Relaxed structures from a DFT study of B on Ga's site in GaAs (F-43m)

They can include metastable forms and reference structures, such as a clean host or a free molecule. Learned potentials proposed many of the starting structures, and made any amorphous part.

A periodic cell (As128BGa127), relaxed in HSE06:
256
Lattice="-11.3671 11.3671 11.3671 11.3671 -11.3671 11.3671 11.3671 11.3671 -11.3671" pbc="T T T"
Ga 11.355 8.59 -8.589
Ga 8.589 11.356 -8.59
As 7.102 7.102 -7.102
As 12.775 7.15 -7.15
As 9.946 9.946 -7.105
As 7.149 12.775 -7.149
Ga 5.68 5.68 -5.68
Ga 11.366 5.71 -5.71
Ga 8.524 8.524 -5.684
Ga 5.71 11.366 -5.71
As 7.094 4.256 -4.256
As 12.785 4.279 -4.279
As 4.256 7.094 -4.256
As 9.944 7.105 -4.263
As 7.104 9.944 -4.263
As 4.279 12.785 -4.279
Ga 11.368 2.851 -2.851
Ga 2.851 11.368 -2.851
Ga 5.668 2.835 -2.835
Ga 17.051 2.843 -2.843
Ga 2.834 5.668 -2.834
Ga 8.52 5.68 -2.842
Ga 14.209 5.687 -2.847
Ga 5.68 8.52 -2.842
Ga 11.366 8.526 -2.842
Ga 8.525 11.366 -2.842
Ga 5.686 14.209 -2.847
Ga 2.842 17.052 -2.843
As 7.103 1.42 -1.42
As 12.786 1.425 -1.425
As 18.472 1.421 -1.421
As 4.217 4.217 -1.408
As 9.946 4.263 -1.422
As 15.63 4.262 -1.423
As 1.42 7.103 -1.42
As 7.088 7.088 -1.418
As 12.789 7.104 -1.421
As 4.263 9.946 -1.422
As 9.942 9.942 -1.419
As 1.425 12.786 -1.425
As 7.103 12.789 -1.421
As 4.262 15.631 -1.423
As 1.42 18.473 -1.421
As 1.25 1.251 -1.25
B -0.001 0.001 0.001
Ga 5.682 0 0
Ga 11.367 0 0
Ga 17.052 0 0
Ga 2.777 2.777 0.012
Ga 8.525 2.841 0.001
Ga 14.208 2.841 -0.001
Ga 0 5.682 0
Ga 5.657 5.657 0.001
Ga 11.367 5.683 0
Ga 2.841 8.525 0.001
Ga 8.516 8.516 -0.001
Ga 0 11.367 0
Ga 5.683 11.367 0
Ga 2.841 14.209 -0.001
Ga 0 17.053 0
As 1.25 -1.25 1.251
As -1.251 1.251 1.251
As 7.103 -1.42 1.42
As 12.786 -1.425 1.425
As 18.472 -1.421 1.421
As 4.262 1.421 1.421
As 9.948 1.425 1.425
As 15.63 1.42 1.42
As 1.42 4.262 1.421
As 7.103 4.262 1.423
As 12.788 4.263 1.422
As -1.42 7.103 1.42
As 4.262 7.104 1.423
As 9.945 7.104 1.421
As 1.425 9.948 1.425
As 7.103 9.945 1.421
As -1.425 12.786 1.425
As 4.263 12.788 1.422
As 1.42 15.631 1.42
As -1.421 18.473 1.421
Ga 5.668 -2.835 2.835
Ga 17.051 -2.843 2.843
Ga 2.777 0.012 2.777
Ga 8.525 0.001 2.841
Ga 14.208 -0.001 2.841
Ga 0.011 2.777 2.778
Ga 5.683 2.843 2.843
Ga 17.066 2.834 2.835
Ga -2.835 5.668 2.835
Ga 2.843 5.683 2.843
Ga 8.525 5.687 2.847
Ga 14.214 5.68 2.842
Ga 0 8.525 2.841
Ga 5.687 8.525 2.847
Ga 11.367 8.526 2.841
Ga 8.525 11.368 2.842
Ga -0.001 14.209 2.841
Ga 5.68 14.214 2.842
Ga -2.843 17.052 2.843
Ga 2.834 17.066 2.835
Ga 11.367 -2.851 2.851
Ga 11.366 2.851 2.851
Ga -2.851 11.368 2.851
Ga 2.851 11.366 2.851
As 4.217 -1.408 4.218
As -1.409 4.218 4.218
As 7.094 -4.256 4.256
As 12.785 -4.279 4.279
As 9.945 -1.422 4.263
As 15.63 -1.423 4.262
As 1.421 1.421 4.262
As 7.103 1.423 4.262
As 12.788 1.422 4.263
As 4.265 4.265 4.265
As 9.949 4.279 4.279
As 15.639 4.256 4.256
As -4.257 7.094 4.257
As 1.423 7.104 4.262
As 7.11 7.111 4.273
As 12.79 7.105 4.263
As -1.422 9.946 4.263
As 4.279 9.949 4.279
As 9.947 9.947 4.264
As -4.279 12.785 4.279
As 1.422 12.788 4.263
As 7.104 12.79 4.263
As -1.423 15.631 4.262
As 4.256 15.64 4.256
Ga 5.68 -5.68 5.68
Ga 11.366 -5.71 5.71
Ga 2.835 -2.835 5.668
Ga 8.52 -2.842 5.68
Ga 14.209 -2.847 5.687
Ga 0 0 5.682
Ga 5.657 0.001 5.657
Ga 11.367 0 5.684
Ga -2.835 2.835 5.668
Ga 2.843 2.843 5.683
Ga 8.525 2.847 5.687
Ga 14.214 2.842 5.68
Ga -5.681 5.68 5.68
Ga 0.001 5.657 5.657
Ga 5.687 5.687 5.687
Ga 11.368 5.71 5.71
Ga -2.842 8.52 5.68
Ga 2.847 8.525 5.687
Ga 8.532 8.533 5.699
Ga -5.71 11.366 5.71
Ga 0 11.367 5.684
Ga 5.71 11.368 5.71
Ga -2.847 14.209 5.687
Ga 2.842 14.214 5.68
As 7.102 -7.102 7.102
As 12.775 -7.15 7.15
As 4.256 -4.256 7.094
As 9.944 -4.264 7.105
As 1.42 -1.42 7.104
As 7.088 -1.419 7.088
As 12.789 -1.421 7.104
As -1.421 1.42 7.104
As 4.262 1.423 7.104
As 9.945 1.421 7.104
As -4.257 4.256 7.095
As 1.423 4.262 7.104
As 7.11 4.273 7.111
As 12.79 4.263 7.105
As -7.102 7.102 7.102
As -1.419 7.088 7.088
As 4.272 7.111 7.111
As 9.958 7.15 7.15
As -4.264 9.944 7.105
As 1.421 9.945 7.104
As 7.149 9.959 7.15
As -7.15 12.775 7.15
As -1.422 12.789 7.104
As 4.263 12.79 7.105
Ga 8.524 -5.685 8.524
Ga 5.68 -2.842 8.52
Ga 11.366 -2.842 8.526
Ga 2.841 0.001 8.526
Ga 8.516 -0.001 8.516
Ga 0 2.841 8.525
Ga 5.687 2.847 8.525
Ga 11.368 2.842 8.526
Ga -2.843 5.68 8.52
Ga 2.847 5.687 8.525
Ga 8.532 5.699 8.532
Ga -5.685 8.524 8.524
Ga -0.001 8.516 8.516
Ga 5.699 8.532 8.533
Ga -2.842 11.366 8.526
Ga 2.841 11.368 8.526
Ga 11.355 -8.59 8.59
Ga 11.378 8.59 8.59
Ga -8.59 11.356 8.59
Ga 8.589 11.378 8.59
As 9.946 -7.106 9.947
As 7.105 -4.264 9.944
As 4.263 -1.422 9.946
As 9.942 -1.419 9.942
As 1.425 1.425 9.948
As 7.103 1.421 9.945
As -1.422 4.263 9.946
As 4.279 4.279 9.949
As 9.947 4.264 9.947
As -4.264 7.105 9.944
As 1.421 7.104 9.945
As -7.106 9.947 9.946
As -1.419 9.942 9.942
As 4.263 9.947 9.947
As 7.15 7.15 9.959
As 10.116 10.117 10.117
Ga 8.589 -8.59 11.356
Ga 5.71 -5.71 11.366
Ga 2.851 -2.851 11.368
Ga 8.526 -2.842 11.366
Ga 0 0 11.367
Ga 5.683 0 11.367
Ga 8.526 2.842 11.368
Ga -2.851 2.851 11.368
Ga 2.851 2.851 11.366
Ga -5.71 5.71 11.366
Ga 0 5.683 11.367
Ga 5.71 5.71 11.368
Ga -2.842 8.526 11.367
Ga 2.841 8.526 11.368
Ga -8.59 8.59 11.356
Ga 8.589 8.59 11.379
As 7.149 -7.15 12.776
As 4.279 -4.279 12.785
As 1.425 -1.425 12.786
As 7.104 -1.421 12.789
As -1.425 1.425 12.786
As 4.263 1.422 12.788
As -4.28 4.279 12.785
As 1.421 4.263 12.788
As 7.105 4.263 12.79
As -7.15 7.15 12.776
As -1.422 7.104 12.789
As 4.263 7.105 12.79
Ga 5.687 -2.847 14.209
Ga 2.841 -0.001 14.209
Ga -0.001 2.841 14.209
Ga 5.68 2.842 14.214
Ga -2.847 5.687 14.209
Ga 2.842 5.68 14.214
As 4.262 -1.423 15.631
As 1.42 1.42 15.631
As -1.423 4.262 15.631
As 4.256 4.256 15.64
Ga 2.843 -2.843 17.052
Ga -0.001 0 17.052
Ga -2.843 2.843 17.051
Ga 2.834 2.834 17.066
As 1.42 -1.42 18.472
As -1.421 1.421 18.473

A periodic cell (As128BGa127), relaxed in DD-r2SCAN (8.6% exact exchange):
256
Lattice="-11.3151 11.3151 11.3151 11.3151 -11.3151 11.3151 11.3151 11.3151 -11.3151" pbc="T T T"
Ga 11.304 8.548 -8.548
Ga 8.547 11.304 -8.547
As 7.069 7.069 -7.069
As 12.717 7.115 -7.115
As 9.9 9.901 -7.072
As 7.115 12.718 -7.115
Ga 5.654 5.654 -5.654
Ga 11.313 5.683 -5.683
Ga 8.485 8.485 -5.658
Ga 5.682 11.314 -5.683
As 12.727 4.259 -4.259
As 4.258 12.727 -4.259
As 7.062 4.237 -4.237
As 4.237 7.062 -4.237
As 9.898 7.072 -4.244
As 7.072 9.899 -4.244
Ga 5.642 2.822 -2.822
Ga 11.315 2.838 -2.838
Ga 16.973 2.83 -2.83
Ga 2.821 5.643 -2.822
Ga 8.481 5.654 -2.829
Ga 14.144 5.661 -2.833
Ga 5.654 8.481 -2.829
Ga 11.314 8.487 -2.828
Ga 2.837 11.316 -2.838
Ga 8.486 11.314 -2.828
Ga 5.66 14.144 -2.833
Ga 2.829 16.973 -2.83
As 7.07 1.414 -1.413
As 12.727 1.418 -1.418
As 18.387 1.414 -1.414
As 4.199 4.2 -1.402
As 9.9 4.244 -1.415
As 15.558 4.243 -1.416
As 1.413 7.071 -1.413
As 7.055 7.056 -1.412
As 12.73 7.071 -1.414
As 4.243 9.9 -1.415
As 9.896 9.897 -1.412
As 1.418 12.728 -1.418
As 7.071 12.73 -1.414
As 4.242 15.559 -1.416
As 1.414 18.388 -1.414
As 1.251 1.251 -1.251
B -0.001 0 0
Ga 5.655 0 0
Ga 11.314 0 0
Ga 16.974 0 0
Ga 2.767 2.767 0.011
Ga 8.486 2.828 0.001
Ga 14.143 2.828 0
Ga 5.632 5.632 0.002
Ga -0.001 5.656 0
Ga 11.314 5.657 0
Ga 2.828 8.486 0.001
Ga 8.477 8.477 -0.001
Ga -0.001 11.315 0
Ga 5.657 11.315 0
Ga 2.828 14.144 0
Ga -0.001 16.975 0
As 1.25 -1.251 1.251
As -1.252 1.251 1.252
As 7.07 -1.413 1.414
As 12.727 -1.418 1.419
As 18.387 -1.414 1.415
As 4.242 1.415 1.415
As 9.902 1.418 1.419
As 15.559 1.414 1.414
As 1.414 4.243 1.415
As 7.071 4.243 1.417
As 12.729 4.244 1.415
As -1.414 7.071 1.414
As 4.242 7.071 1.417
As 9.899 7.071 1.415
As 1.418 9.903 1.419
As 7.071 9.9 1.415
As -1.419 12.728 1.419
As 4.243 12.73 1.416
As 1.413 15.559 1.414
As -1.415 18.388 1.415
Ga 5.643 -2.822 2.822
Ga 11.315 -2.838 2.838
Ga 16.973 -2.83 2.83
Ga 2.767 0.011 2.768
Ga 8.486 0.001 2.829
Ga 14.143 -0.001 2.828
Ga 0.01 2.767 2.768
Ga 5.656 2.83 2.83
Ga 11.314 2.838 2.838
Ga 16.986 2.822 2.822
Ga -2.823 5.643 2.822
Ga 2.829 5.657 2.83
Ga 8.485 5.661 2.834
Ga 14.148 5.654 2.829
Ga 0 8.486 2.828
Ga 5.66 8.486 2.834
Ga 11.315 8.487 2.829
Ga -2.838 11.316 2.838
Ga 2.837 11.314 2.838
Ga 8.486 11.316 2.829
Ga -0.001 14.144 2.828
Ga 5.654 14.149 2.829
Ga -2.831 16.973 2.83
Ga 2.821 16.987 2.822
As 7.062 -4.237 4.237
As 4.199 -1.403 4.2
As 9.9 -1.415 4.244
As 15.558 -1.417 4.243
As 1.414 1.415 4.243
As 7.071 1.417 4.243
As 12.729 1.415 4.244
As -1.403 4.2 4.2
As 4.245 4.246 4.246
As 15.567 4.237 4.237
As -4.238 7.062 4.237
As 1.416 7.071 4.243
As 12.731 7.072 4.244
As -1.416 9.9 4.244
As 9.901 9.901 4.244
As 1.415 12.73 4.244
As 7.072 12.732 4.244
As -1.417 15.559 4.243
As 4.236 15.568 4.237
As 12.727 -4.259 4.259
As 9.902 4.259 4.259
As 7.077 7.078 4.253
As 4.259 9.903 4.259
As -4.26 12.727 4.259
Ga 2.821 -2.822 5.643
Ga 5.631 0.001 5.632
Ga -2.823 2.822 5.643
Ga 0.001 5.632 5.633
Ga 5.654 -5.654 5.654
Ga 11.313 -5.683 5.683
Ga 8.481 -2.829 5.655
Ga 14.144 -2.834 5.661
Ga -0.001 0 5.656
Ga 11.314 0 5.658
Ga 2.829 2.83 5.657
Ga 8.485 2.834 5.661
Ga 14.148 2.829 5.655
Ga -5.655 5.654 5.655
Ga 5.66 5.661 5.661
Ga 11.316 5.683 5.683
Ga -2.83 8.481 5.655
Ga 2.833 8.486 5.661
Ga 8.492 8.493 5.672
Ga -5.684 11.314 5.683
Ga -0.001 11.315 5.658
Ga 5.682 11.316 5.683
Ga -2.834 14.144 5.661
Ga 2.829 14.149 5.654
As 7.069 -7.069 7.07
As 12.717 -7.115 7.116
As 4.236 -4.237 7.062
As 9.898 -4.244 7.072
As 1.413 -1.414 7.071
As 7.055 -1.412 7.056
As 12.73 -1.415 7.072
As -1.414 1.414 7.071
As 4.242 1.417 7.072
As 9.899 1.415 7.072
As -4.238 4.237 7.063
As 1.416 4.243 7.072
As 12.731 4.244 7.072
As 7.077 4.253 7.078
As -7.07 7.07 7.07
As -1.413 7.056 7.056
As 4.252 7.078 7.078
As 9.912 7.115 7.115
As -4.244 9.899 7.072
As 1.414 9.9 7.072
As 7.115 9.913 7.116
As -7.116 12.718 7.115
As -1.415 12.73 7.072
As 4.243 12.732 7.072
Ga 11.304 -8.548 8.548
Ga 8.484 -5.658 8.485
Ga 5.654 -2.829 8.482
Ga 11.314 -2.829 8.487
Ga 2.828 0.001 8.487
Ga 8.477 -0.001 8.477
Ga 0 2.828 8.487
Ga 5.66 2.834 8.486
Ga 11.315 2.829 8.487
Ga -2.83 5.654 8.482
Ga 2.833 5.661 8.486
Ga 8.492 5.672 8.493
Ga -5.659 8.485 8.485
Ga -0.001 8.477 8.477
Ga 5.671 8.493 8.493
Ga 11.325 8.548 8.548
Ga -8.548 11.304 8.548
Ga -2.829 11.314 8.487
Ga 2.828 11.316 8.487
Ga 8.547 11.326 8.548
As 9.9 -7.072 9.901
As 7.072 -4.244 9.899
As 4.243 -1.415 9.901
As 9.896 -1.413 9.897
As 1.418 1.418 9.903
As 7.071 1.415 9.9
As -1.416 4.244 9.901
As 9.901 4.244 9.902
As 4.259 4.259 9.903
As -4.244 7.072 9.899
As 1.414 7.071 9.9
As 7.114 7.115 9.913
As -7.073 9.901 9.901
As -1.413 9.897 9.897
As 4.243 9.901 9.902
As 10.063 10.064 10.064
Ga 8.547 -8.548 11.305
Ga 5.682 -5.683 11.314
Ga 2.837 -2.838 11.316
Ga 8.486 -2.829 11.315
Ga -0.001 0 11.315
Ga 5.657 0 11.315
Ga -2.839 2.838 11.316
Ga 2.837 2.838 11.315
Ga 8.486 2.829 11.316
Ga -5.684 5.683 11.314
Ga -0.001 5.658 11.315
Ga 5.682 5.683 11.317
Ga -8.549 8.548 11.305
Ga -2.829 8.487 11.315
Ga 2.828 8.487 11.316
Ga 8.547 8.548 11.326
As 7.115 -7.115 12.718
As 4.258 -4.259 12.727
As 1.418 -1.418 12.728
As 7.071 -1.415 12.731
As -1.419 1.418 12.728
As 4.243 1.415 12.73
As 1.415 4.244 12.73
As 7.072 4.244 12.732
As -4.26 4.259 12.727
As -7.116 7.115 12.718
As -1.415 7.071 12.731
As 4.243 7.072 12.732
Ga 5.66 -2.834 14.144
Ga 2.828 -0.001 14.144
Ga -0.001 2.828 14.144
Ga 5.654 2.829 14.149
Ga -2.834 5.661 14.144
Ga 2.829 5.654 14.149
As 4.242 -1.416 15.559
As 1.413 1.414 15.559
As -1.417 4.243 15.559
As 4.237 4.237 15.568
Ga 2.829 -2.83 16.973
Ga -0.001 0 16.975
Ga -2.831 2.83 16.974
Ga 2.821 2.822 16.987
As 1.414 -1.414 18.388
As -1.415 1.414 18.388

A periodic cell (As128BGa127), relaxed in r2SCAN:
256
Lattice="-11.3357 11.3357 11.3357 11.3357 -11.3357 11.3357 11.3357 11.3357 -11.3357" pbc="T T T"
Ga 11.324 8.564 -8.563
Ga 8.563 11.325 -8.563
As 7.082 7.082 -7.082
As 12.74 7.129 -7.128
As 9.918 9.919 -7.085
As 7.128 12.741 -7.128
Ga 5.664 5.665 -5.664
Ga 11.334 5.693 -5.693
Ga 8.5 8.501 -5.668
Ga 5.693 11.334 -5.693
As 12.75 4.267 -4.267
As 9.916 7.085 -4.251
As 7.084 9.917 -4.251
As 4.266 12.75 -4.267
As 7.075 4.245 -4.245
As 4.244 7.075 -4.245
Ga 5.653 2.827 -2.827
Ga 11.336 2.843 -2.843
Ga 17.003 2.835 -2.835
Ga 2.827 5.653 -2.827
Ga 8.496 5.664 -2.834
Ga 14.169 5.671 -2.839
Ga 5.664 8.497 -2.834
Ga 11.334 8.502 -2.834
Ga 2.842 11.336 -2.843
Ga 8.502 11.335 -2.834
Ga 5.671 14.17 -2.839
Ga 2.834 17.004 -2.835
As 7.083 1.416 -1.416
As 12.75 1.421 -1.421
As 18.42 1.417 -1.417
As 4.207 4.207 -1.405
As 9.918 4.251 -1.418
As 15.586 4.251 -1.419
As 1.416 7.084 -1.416
As 7.068 7.069 -1.414
As 12.753 7.084 -1.417
As 4.251 9.918 -1.418
As 9.914 9.915 -1.415
As 1.42 12.751 -1.421
As 7.084 12.753 -1.417
As 4.25 15.587 -1.419
As 1.416 18.421 -1.417
As 1.252 1.253 -1.253
B -0.001 0 0
Ga 5.666 0 0
Ga 11.335 0 0
Ga 17.005 0 0
Ga 2.771 2.772 0.011
Ga 8.501 2.833 0.001
Ga 14.169 2.833 0
Ga 5.642 5.642 0.002
Ga -0.001 5.666 0
Ga 11.335 5.668 0
Ga 2.833 8.502 0.001
Ga 8.492 8.493 0
Ga -0.001 11.336 0
Ga 5.667 11.336 0
Ga 2.833 14.17 0
Ga -0.001 17.005 0
As 1.252 -1.253 1.253
As -1.254 1.253 1.254
As 7.083 -1.416 1.416
As 12.75 -1.421 1.421
As 18.42 -1.417 1.417
As 4.25 1.417 1.417
As 9.92 1.421 1.421
As 15.587 1.416 1.417
As 1.416 4.251 1.417
As 7.084 4.251 1.419
As 12.752 4.251 1.418
As -1.417 7.084 1.417
As 4.25 7.084 1.419
As 9.917 7.084 1.418
As 1.421 9.921 1.421
As 7.084 9.918 1.418
As -1.422 12.751 1.421
As 4.251 12.753 1.418
As 1.416 15.588 1.416
As -1.418 18.421 1.417
Ga 5.653 -2.827 2.827
Ga 11.336 -2.843 2.843
Ga 17.003 -2.835 2.835
Ga 2.772 0.011 2.773
Ga 8.501 0.001 2.834
Ga 14.169 -0.001 2.834
Ga 0.01 2.772 2.773
Ga 5.667 2.835 2.835
Ga 11.334 2.843 2.843
Ga 17.017 2.827 2.828
Ga -2.828 5.653 2.828
Ga 2.835 5.668 2.836
Ga 8.501 5.671 2.839
Ga 14.174 5.665 2.834
Ga 0 8.502 2.834
Ga 5.671 8.502 2.839
Ga 11.336 8.502 2.834
Ga -2.844 11.336 2.843
Ga 2.843 11.335 2.843
Ga 8.502 11.336 2.834
Ga -0.001 14.169 2.834
Ga 5.664 14.175 2.834
Ga -2.836 17.004 2.835
Ga 2.827 17.018 2.827
As 7.075 -4.245 4.245
As 4.207 -1.405 4.208
As -1.406 4.207 4.208
As 15.595 4.245 4.245
As -4.245 7.075 4.245
As 4.244 15.596 4.245
As 12.75 -4.267 4.267
As 9.918 -1.418 4.252
As 15.586 -1.419 4.251
As 1.416 1.417 4.251
As 7.084 1.419 4.251
As 12.752 1.418 4.252
As 4.253 4.253 4.254
As 9.92 4.267 4.267
As 1.418 7.084 4.251
As 7.09 7.091 4.261
As 12.754 7.085 4.252
As -1.418 9.918 4.252
As 4.266 9.921 4.267
As 9.919 9.92 4.252
As -4.267 12.75 4.267
As 1.417 12.753 4.252
As 7.084 12.755 4.252
As -1.42 15.587 4.251
Ga 5.642 0.001 5.643
Ga 0.001 5.642 5.643
Ga 5.664 -5.665 5.665
Ga 11.334 -5.693 5.694
Ga 2.827 -2.827 5.653
Ga 8.496 -2.834 5.665
Ga 14.169 -2.839 5.671
Ga -0.001 0 5.667
Ga 11.335 0 5.668
Ga -2.828 2.827 5.654
Ga 2.835 2.835 5.668
Ga 8.501 2.839 5.671
Ga 14.174 2.834 5.665
Ga -5.665 5.665 5.665
Ga 5.671 5.671 5.671
Ga 11.336 5.693 5.694
Ga -2.835 8.497 5.665
Ga 2.838 8.502 5.671
Ga 8.508 8.509 5.683
Ga -5.694 11.334 5.694
Ga -0.001 11.336 5.668
Ga 5.693 11.337 5.694
Ga -2.839 14.17 5.671
Ga 2.834 14.175 5.665
As 7.082 -7.082 7.083
As 12.74 -7.128 7.129
As 9.916 -4.251 7.085
As 4.244 -4.245 7.075
As 1.416 -1.416 7.084
As 7.068 -1.415 7.069
As 12.753 -1.417 7.084
As -1.417 1.416 7.084
As 4.25 1.419 7.085
As 9.917 1.417 7.084
As -4.246 4.245 7.076
As 1.418 4.251 7.085
As 7.09 4.261 7.091
As 12.754 4.251 7.085
As -7.083 7.083 7.083
As -1.415 7.069 7.069
As 4.26 7.091 7.091
As 9.93 7.128 7.129
As -4.252 9.917 7.085
As 1.417 9.918 7.084
As 7.128 9.931 7.129
As -7.129 12.741 7.129
As -1.418 12.753 7.084
As 4.251 12.755 7.085
Ga 8.5 -5.668 8.501
Ga 5.664 -2.834 8.497
Ga 11.334 -2.834 8.503
Ga 2.833 0.001 8.502
Ga 8.492 -0.001 8.493
Ga 0 2.833 8.502
Ga 5.671 2.839 8.502
Ga 11.336 2.834 8.503
Ga -2.835 5.665 8.497
Ga 2.838 5.671 8.502
Ga 8.508 5.683 8.509
Ga -5.669 8.501 8.501
Ga -0.001 8.493 8.493
Ga 5.682 8.509 8.509
Ga -2.834 11.335 8.503
Ga 2.833 11.336 8.503
Ga 11.324 -8.563 8.564
Ga 11.346 8.564 8.564
Ga -8.564 11.325 8.564
Ga 8.563 11.347 8.564
As 9.918 -7.085 9.919
As 7.084 -4.251 9.917
As 4.251 -1.418 9.919
As 9.914 -1.415 9.915
As 1.42 1.421 9.921
As 7.084 1.417 9.918
As -1.418 4.251 9.919
As 4.266 4.267 9.921
As 9.919 4.252 9.92
As -4.252 7.085 9.917
As 1.417 7.084 9.918
As 7.128 7.128 9.931
As -7.086 9.919 9.919
As -1.416 9.915 9.915
As 4.251 9.919 9.92
As 10.082 10.083 10.083
Ga 8.563 -8.563 11.325
Ga 5.693 -5.693 11.335
Ga 2.843 -2.843 11.337
Ga 8.502 -2.834 11.335
Ga -0.001 0 11.336
Ga 5.667 0 11.336
Ga -2.844 2.843 11.337
Ga 2.843 2.843 11.335
Ga 8.502 2.834 11.337
Ga -5.694 5.693 11.335
Ga -0.001 5.668 11.336
Ga 5.693 5.693 11.337
Ga -2.834 8.502 11.335
Ga 2.833 8.502 11.337
Ga -8.564 8.564 11.325
Ga 8.563 8.564 11.347
As 7.128 -7.128 12.741
As -7.129 7.129 12.741
As 4.266 -4.267 12.751
As 1.421 -1.421 12.751
As 7.084 -1.417 12.754
As -1.422 1.421 12.751
As 4.251 1.418 12.753
As -4.268 4.267 12.751
As 1.417 4.251 12.753
As 7.085 4.251 12.755
As -1.418 7.084 12.754
As 4.251 7.085 12.755
Ga 5.671 -2.839 14.17
Ga 2.833 -0.001 14.17
Ga -0.001 2.833 14.17
Ga 5.664 2.834 14.175
Ga -2.839 5.671 14.17
Ga 2.834 5.664 14.175
As 4.25 -1.419 15.587
As 1.416 1.416 15.588
As 4.244 4.245 15.596
As -1.42 4.251 15.587
Ga 2.834 -2.835 17.004
Ga -0.001 0 17.006
Ga -2.836 2.835 17.004
Ga 2.827 2.827 17.018
As 1.416 -1.417 18.421
As -1.418 1.417 18.421
